Relaxed structures from a DFT study of these cases:
- Cu in place of one Co atom 0.7 Å below the Si-terminated CoSi2(111) surface
- Cu in place of one Co atom 3.8 Å below the Si-terminated CoSi2(111) surface

They can include metastable forms, forms that only their symmetry keeps from distorting, and reference structures, such as a clean host or a free molecule. Many lattices were held, and may come from another functional. Learned potentials proposed many of the starting structures, and made any amorphous part.

A slab (15 Co, 1 Cu and 32 Si atoms), relaxed in rev-vdW-DF2 with the first 12 atoms held:
48
Lattice="7.5604 0 0 -3.7802 6.5475 0 0 0 24.3" pbc="T T F"
Si 0 2.183 5.5
Si 3.78 2.183 5.5
Si -1.89 5.456 5.5
Si 1.89 5.456 5.5
Co 1.89 1.091 6.272
Co 5.67 1.091 6.272
Co 0 4.365 6.272
Co 3.78 4.365 6.272
Si 0 0 7.043
Si 3.78 0 7.043
Si -1.89 3.274 7.043
Si 1.89 3.274 7.043
Si 1.89 1.094 8.565
Si 5.67 1.091 8.565
Si 0.003 4.363 8.565
Si 3.777 4.363 8.565
Co 0 0 9.356
Co 3.78 0 9.356
Co -1.89 3.274 9.356
Co 1.89 3.274 9.382
Si -0.003 2.181 10.149
Si 3.783 2.181 10.149
Si -1.89 5.456 10.125
Si 1.89 5.459 10.149
Si -1.891 3.276 11.663
Si 1.889 3.274 11.697
Si -3.779 6.546 11.663
Si -0.003 6.546 11.663
Co -1.891 5.456 12.437
Co -0.015 2.174 12.464
Co 3.794 2.174 12.464
Co 1.889 5.473 12.464
Si 1.889 1.092 13.227
Si 5.669 1.091 13.221
Si -0.001 4.364 13.227
Si 3.778 4.364 13.227
Si -1.891 5.456 14.736
Si 0.022 2.196 14.768
Si 3.755 2.196 14.768
Si 1.889 5.428 14.768
Co 1.889 1.095 15.542
Co 0.002 4.362 15.542
Co 3.775 4.362 15.542
Cu 5.669 1.091 15.758
Si 1.889 3.273 16.214
Si -1.891 3.394 16.29
Si -3.677 6.487 16.29
Si -0.106 6.487 16.29

A slab (15 Co, 1 Cu and 32 Si atoms), relaxed in rev-vdW-DF2 with the first 12 atoms held:
48
Lattice="7.5604 0 0 -3.7802 6.5475 0 0 0 24.3" pbc="T T F"
Si 0 2.183 5.5
Si 3.78 2.183 5.5
Si -1.89 5.456 5.5
Si 1.89 5.456 5.5
Co 1.89 1.091 6.272
Co 5.67 1.091 6.272
Co 0 4.365 6.272
Co 3.78 4.365 6.272
Si 0 0 7.043
Si 3.78 0 7.043
Si -1.89 3.274 7.043
Si 1.89 3.274 7.043
Si 1.89 1.091 8.567
Si 5.67 1.094 8.557
Si -0.002 4.364 8.557
Si 3.782 4.364 8.557
Co -1.89 3.274 9.363
Co 1.89 3.28 9.372
Co 0.006 6.544 9.372
Co 3.774 6.545 9.372
Si -0.005 2.185 10.127
Si 3.785 2.185 10.127
Si -1.89 5.451 10.127
Si 1.89 5.457 10.085
Si 0.057 0.033 11.663
Si 3.724 0.033 11.663
Si 1.89 3.208 11.663
Si -1.89 3.274 11.666
Co 0.001 2.182 12.452
Co 3.78 2.182 12.452
Co -1.89 5.458 12.452
Cu 1.89 5.456 12.48
Si 1.89 1.091 13.271
Si 5.671 1.166 13.277
Si -0.064 4.328 13.277
Si 3.845 4.328 13.277
Si 0.006 2.179 14.796
Si 3.775 2.179 14.796
Si -1.89 5.463 14.796
Si 1.89 5.456 14.896
Co 1.891 1.091 15.567
Co 5.671 1.094 15.557
Co -0.002 4.364 15.557
Co 3.783 4.364 15.556
Si 0.007 0.004 16.266
Si 3.774 0.004 16.266
Si -1.89 3.274 16.253
Si 1.891 3.266 16.266
